Relaxed point defects in PdHf2S4 (C2/m)

Each is one defect in a periodic cell, named by the atoms that it adds and removes. Nearby atoms may have rearranged, and its site needn't be the most stable one. Unless it was free, the lattice is the bulk crystal's, which may come from another functional.

One interstitial H atom (HHf16Pd8S32, charge +1), loosely relaxed in r2SCAN:
57
Lattice="-6.3427 -7.3614 6.1574 6.3427 -7.3614 -6.1574 6.461 -7.3614 6.1634" pbc="T T T"
S 7.429 -9.075 -4.531
S 2.155 -11.026 -1.662
S 8.345 -11.007 -1.662
S 5.374 -9.309 -1.728
S 1.958 -7.298 -1.725
S 2.159 -3.688 -1.65
Pd 4.046 -7.655 -0.652
H 3.355 -8.897 -0.097
Pd 2.266 -10.921 0.828
Pd 8.614 -14.71 0.853
Pd 2.227 -3.684 0.853
S 4.236 -14.703 1.615
S 7.447 -12.74 1.631
S 10.843 -14.713 1.661
S 1.089 -12.948 1.652
S 4.459 -11.028 1.682
S 7.48 -9.317 1.683
S 1.055 -9.072 1.699
S 4.276 -7.333 1.719
S 1.099 -5.663 1.665
Hf 6.433 -14.719 2.835
Hf 0.091 -3.7 2.83
Hf 0.075 -11.009 2.908
Hf 9.616 -16.481 3.024
Hf 9.596 -12.935 2.989
Hf 3.231 -16.643 3.065
Hf 3.238 -12.78 3.08
Hf 3.236 -9.289 3.134
Hf -3.168 -9.106 3.076
Hf 3.23 -5.398 3.117
Hf 0.029 -14.715 3.222
Hf 6.383 -18.4 3.281
Hf 6.395 -11.028 3.3
Hf -0.017 -7.354 3.301
S 5.391 -16.416 4.475
S 2.205 -14.714 4.512
S 5.389 -13.009 4.486
S -1.11 -12.896 4.529
S 1.992 -11.061 4.515
S -1.022 -9.342 4.514
S 5.389 -9.073 4.524
S -4.372 -7.347 4.515
S 2.207 -7.348 4.532
S -1.012 -5.371 4.482
Pd 4.242 -18.372 5.289
Pd 4.226 -11.047 5.287
Pd -2.139 -7.351 5.281
Pd 2.282 -14.721 7.031
S 4.334 -18.383 7.792
S 4.519 -14.722 7.822
S 1.14 -12.753 7.829
S -1.889 -11.046 7.82
S 4.319 -11.041 7.779
S 1.128 -9.323 7.801
Hf 0.179 -14.708 9.076
Hf 3.301 -12.97 9.225
S -0.955 -12.992 10.672

One interstitial H atom (HHf16Pd8S32, charge -1), loosely relaxed in r2SCAN:
57
Lattice="-6.3427 -7.3614 6.1574 6.3427 -7.3614 -6.1574 6.461 -7.3614 6.1634" pbc="T T T"
S 7.486 -9.045 -4.507
Hf 3.199 -9.113 -3.066
Hf 6.344 -7.346 -2.858
S 8.434 -10.968 -1.72
S 5.353 -9.334 -1.665
S 1.913 -7.391 -1.719
S 2.131 -3.689 -1.654
S 2.159 -11.062 -1.618
Pd 4.175 -7.389 -0.87
Pd 2.237 -3.68 0.841
Pd 8.637 -14.742 0.883
Pd 2.187 -11.019 0.902
S 4.106 -14.411 1.577
S 4.248 -7.398 1.643
S 10.866 -14.727 1.676
S 1.035 -12.976 1.701
S 7.411 -12.831 1.693
S 4.42 -11.014 1.693
S 7.469 -9.357 1.66
S 1.06 -9.059 1.69
S 1.088 -5.642 1.687
H 5.147 -16.345 2.191
Hf 6.29 -14.938 2.775
Hf 3.447 -16.574 2.912
Hf 0.038 -11.024 2.896
Hf 0.138 -3.633 2.864
Hf 9.574 -13.008 3.084
Hf 3.223 -9.278 3.109
Hf -3.15 -5.613 3.09
Hf 3.231 -5.422 3.114
Hf 3.178 -12.748 3.18
Hf 6.408 -18.424 3.293
Hf 6.355 -11.099 3.289
Hf -0.011 -7.354 3.299
S 2.231 -14.763 4.516
S 5.356 -13.024 4.505
S -1.05 -12.762 4.495
S 1.965 -10.985 4.55
S -1.048 -9.32 4.509
S 5.399 -9.088 4.503
S -4.392 -7.374 4.486
S 2.199 -7.364 4.549
S -0.989 -5.374 4.491
S 5.468 -16.412 4.652
Pd 4.316 -18.411 5.257
Pd 4.22 -11.016 5.323
Pd -2.154 -7.339 5.284
Pd 2.28 -14.752 7.031
S 4.294 -18.41 7.8
S 4.513 -14.723 7.835
S 1.157 -12.78 7.848
S -1.864 -11.238 7.784
S 4.354 -11.055 7.816
S 1.238 -9.425 7.808
Hf 0.122 -14.759 9.027
Hf 3.273 -16.487 9.224
S -0.934 -13.036 10.664

One interstitial H atom (HHf16Pd8S32, atomic moments summing to 0.8 μB), relaxed in r2SCAN:
57
Lattice="-6.3427 -7.3614 6.1574 6.3427 -7.3614 -6.1574 6.461 -7.3614 6.1634" pbc="T T T"
S 7.431 -9.088 -4.515
Hf 6.327 -7.372 -2.904
S 8.345 -11.052 -1.671
S 5.334 -9.339 -1.686
S 1.95 -7.372 -1.666
S 2.161 -11.025 -1.615
S 2.16 -3.72 -1.614
Pd 4.203 -7.371 -0.892
Pd 8.63 -14.733 0.868
Pd 2.228 -11.031 0.875
Pd 2.228 -3.713 0.876
S 4.261 -14.733 1.619
S 10.861 -14.734 1.644
S 1.088 -13.018 1.641
S 4.167 -7.373 1.609
S 7.473 -16.689 1.678
S 7.473 -12.778 1.678
S 4.469 -11.046 1.657
S 7.564 -9.483 1.701
S 1.05 -9.08 1.651
S 1.05 -5.665 1.651
Hf 6.434 -7.372 2.717
Hf 6.47 -14.734 2.879
Hf 0.075 -11.06 2.854
Hf 0.074 -3.684 2.854
Hf 3.24 -16.673 3.058
Hf 9.633 -16.476 3.07
Hf 9.633 -12.992 3.07
Hf 3.239 -12.795 3.058
Hf 3.215 -9.306 3.076
Hf -3.175 -9.15 3.119
Hf -3.175 -5.595 3.12
Hf 3.216 -5.44 3.076
Hf 6.38 -18.4 3.319
Hf 6.379 -11.067 3.319
Hf -0.028 -7.373 3.263
S 5.384 -9.059 4.447
S -4.416 -7.373 4.431
S 5.373 -16.436 4.505
S 2.232 -14.734 4.46
S 5.373 -13.032 4.504
S -1.009 -12.765 4.471
S 2.001 -11.055 4.486
S -1.011 -9.341 4.485
S 2.176 -7.372 4.516
S -1.012 -5.404 4.486
Pd 4.233 -18.427 5.276
Pd 4.232 -11.041 5.275
Pd -2.17 -7.373 5.27
H 0.392 -14.734 6.791
Pd 2.072 -14.735 6.933
S 4.319 -18.424 7.789
S 4.413 -14.734 7.798
S -1.873 -11.061 7.815
S 4.319 -11.045 7.789
S 1.222 -12.624 7.858
S -0.958 -13.048 10.604
